Relaxed structures from a DFT study of interstitial C at the metastable form of the coincidence interface of NiAl(110) with N-terminated wurtzite AlN(000-1)

They can include metastable forms and reference structures, such as a clean host or a free molecule. Learned potentials proposed many of the starting structures, and made any amorphous part.

A slab (Al98CN44Ni54, net moment 6.8 μB), relaxed in r2SCAN with the first 38 atoms held:
197
Lattice="0 8.0993 0 -11.4542 0 0 0 0 35.63" pbc="T T F"
N -9.821 0.411 13.834
N -4.625 1.876 13.835
N -7.736 2.589 13.781
N -10.871 3.323 13.76
N -2.55 4.084 13.802
N -5.661 4.83 13.828
N -8.753 5.549 13.825
N -0.423 6.28 13.809
N -3.589 7.029 13.772
N -6.723 7.764 13.758
N -1.492 1.144 13.863
Al -2.197 5.852 14.303
Al -3.248 0.661 14.429
Al -6.376 1.395 14.372
Al -9.485 2.189 14.405
Al -10.5 5.042 14.375
Al -5.342 6.616 14.374
Al -1.157 2.929 14.454
Al -4.289 3.638 14.496
Al -7.391 4.315 14.469
Al -8.442 7.317 14.474
Al -0.1 8.026 14.504
Ni -9.312 3.598 16.742
Ni -6.408 7.71 16.663
Ni -3.569 7.716 16.778
Al -7.868 1.613 16.922
Al -4.984 1.639 16.898
Al -2.144 1.629 16.937
Ni -6.478 3.649 16.888
Ni -0.73 3.635 16.87
Ni -3.63 3.664 16.94
Ni -9.245 7.667 16.92
Al -10.753 1.602 16.951
Al -10.72 5.675 17.004
Al -7.865 5.667 16.959
Al -5.024 5.658 16.972
Al -2.141 5.668 17.018
Ni -0.677 7.699 16.954
N -6.366 1.45 6.545
N -4.283 3.671 6.54
N -10.532 5.139 6.514
N -0.119 8.079 6.5
N -3.243 0.728 6.623
N -9.49 2.199 6.629
N -1.165 2.924 6.631
N -7.407 4.399 6.618
N -2.197 5.879 6.639
N -5.324 6.611 6.551
N -8.446 7.353 6.626
Al -9.891 0.412 6.948
Al -1.443 1.11 6.947
Al -4.662 1.942 6.921
Al -5.611 4.864 6.918
Al -0.391 6.337 6.904
Al -6.646 7.802 6.928
Al -7.696 2.593 6.961
Al -10.859 3.44 6.965
Al -2.588 4.093 6.974
Al -8.842 5.564 6.952
Al -3.63 7.045 6.976
N -9.813 0.405 8.892
N -1.506 1.153 8.891
N -4.601 1.864 8.894
N -7.754 2.628 8.901
N -10.869 3.333 8.909
N -2.522 4.093 8.911
N -5.671 4.809 8.891
N -8.77 5.562 8.895
N -0.459 6.295 8.902
N -3.558 7.034 8.92
N -6.716 7.764 8.903
Al -3.238 0.702 9.441
Al -6.358 1.428 9.38
Al -9.488 2.158 9.433
Al -1.162 2.898 9.439
Al -4.288 3.633 9.395
Al -7.402 4.382 9.434
Al -10.53 5.114 9.389
Al -2.183 5.85 9.442
Al -5.333 6.575 9.38
Al -8.447 7.32 9.43
Al -0.121 8.058 9.394
N -6.363 1.452 11.326
N -9.49 2.177 11.346
N -4.291 3.659 11.337
N -10.521 5.129 11.338
N -5.331 6.599 11.326
N -8.465 7.338 11.348
N -0.123 8.087 11.344
N -3.239 0.723 11.365
N -1.17 2.917 11.353
N -7.407 4.394 11.354
N -2.197 5.866 11.37
Al -6.712 7.788 11.837
Al -9.833 0.425 11.903
Al -1.494 1.164 11.92
Al -4.625 1.906 11.886
Al -7.742 2.629 11.862
Al -10.872 3.365 11.855
Al -2.551 4.099 11.882
Al -5.661 4.844 11.888
Al -8.776 5.579 11.894
Al -0.437 6.321 11.871
Al -3.59 7.057 11.851
Al -10.714 3.632 18.894
Al -7.884 3.632 18.892
Al -5.028 3.646 18.931
Al -2.145 3.645 18.928
Al -10.715 7.691 18.939
Al -7.833 7.695 18.889
Al -5.023 7.706 18.852
Al -2.169 7.701 18.911
Ni -9.284 1.592 18.956
Ni -6.434 1.636 18.953
Ni -3.598 1.637 18.98
Ni -0.717 1.614 18.98
Ni -9.265 5.664 18.985
Ni -6.446 5.659 18.992
Ni -3.609 5.676 18.97
Ni -0.699 5.67 18.974
Ni -9.286 3.64 20.938
Ni -0.701 3.64 20.938
Ni -6.436 7.697 20.928
Ni -3.599 7.698 20.93
Al -10.717 1.617 20.971
Al -7.864 1.616 20.975
Al -5.02 1.619 20.977
Al -2.152 1.619 20.973
Ni -6.448 3.642 20.972
Ni -3.593 3.646 20.971
Al -10.723 5.665 20.97
Al -7.862 5.667 20.987
Al -5.014 5.672 20.982
Al -2.154 5.671 20.969
Ni -9.277 7.69 20.96
Ni -0.711 7.694 20.956
Ni -9.285 1.615 23.01
Ni -6.441 1.605 23.007
Ni -3.597 1.626 22.99
Ni -0.701 1.616 22.974
Al -10.715 3.642 22.984
Al -7.874 3.637 23.004
Al -5.028 3.64 23.009
Al -2.138 3.644 22.974
Ni -6.438 5.649 22.995
Ni -9.293 5.673 22.983
Ni -3.589 5.664 22.996
Ni -0.71 5.672 22.971
Al -10.72 7.695 22.979
Al -7.857 7.691 23
Al -5.022 7.688 22.994
Al -2.155 7.693 22.974
Al -10.718 1.623 25.002
Al -7.854 1.625 25.037
Al -5.025 1.619 25.033
Al -2.146 1.612 24.96
Ni -3.581 3.65 25.001
Ni -0.695 3.635 25.005
Al -10.746 5.666 24.968
Al -7.865 5.679 24.993
Al -5.029 5.672 25.034
Al -2.138 5.667 24.985
Ni -9.297 7.706 25.047
Ni -3.594 7.686 25.015
Ni -0.684 7.699 24.998
Ni -9.268 3.649 25.079
Ni -6.478 3.645 25.08
Ni -6.452 7.698 25.08
Ni -0.727 1.595 26.943
Ni -9.358 5.645 26.879
Ni -9.307 1.644 26.995
Ni -3.529 1.574 26.978
Al -4.964 3.637 26.994
Al -2.142 3.628 26.988
Ni -3.551 5.661 27.011
Ni -0.691 5.651 26.992
Ni -6.535 5.78 27.048
Al -2.113 7.666 26.963
Ni -6.442 1.669 27.073
Al -10.711 3.628 27.092
Al -10.67 7.682 27.115
Al -5.034 7.695 27.094
Al -7.9 7.789 27.149
Al -7.899 3.646 27.321
C -6.926 5.014 28.782
Ni -3.527 3.582 28.936
Ni -0.806 3.604 28.91
Ni -8.305 6.099 28.89
Ni -3.463 7.606 28.9
Ni -0.788 7.651 28.902
Al -10.826 1.602 28.959
Ni -6.086 3.435 29.028
Al -10.746 5.612 29.041
Al -4.86 1.43 29.092
Al -4.949 5.661 29.084
Al -2.121 1.565 29.156
Al -2.114 5.608 29.163
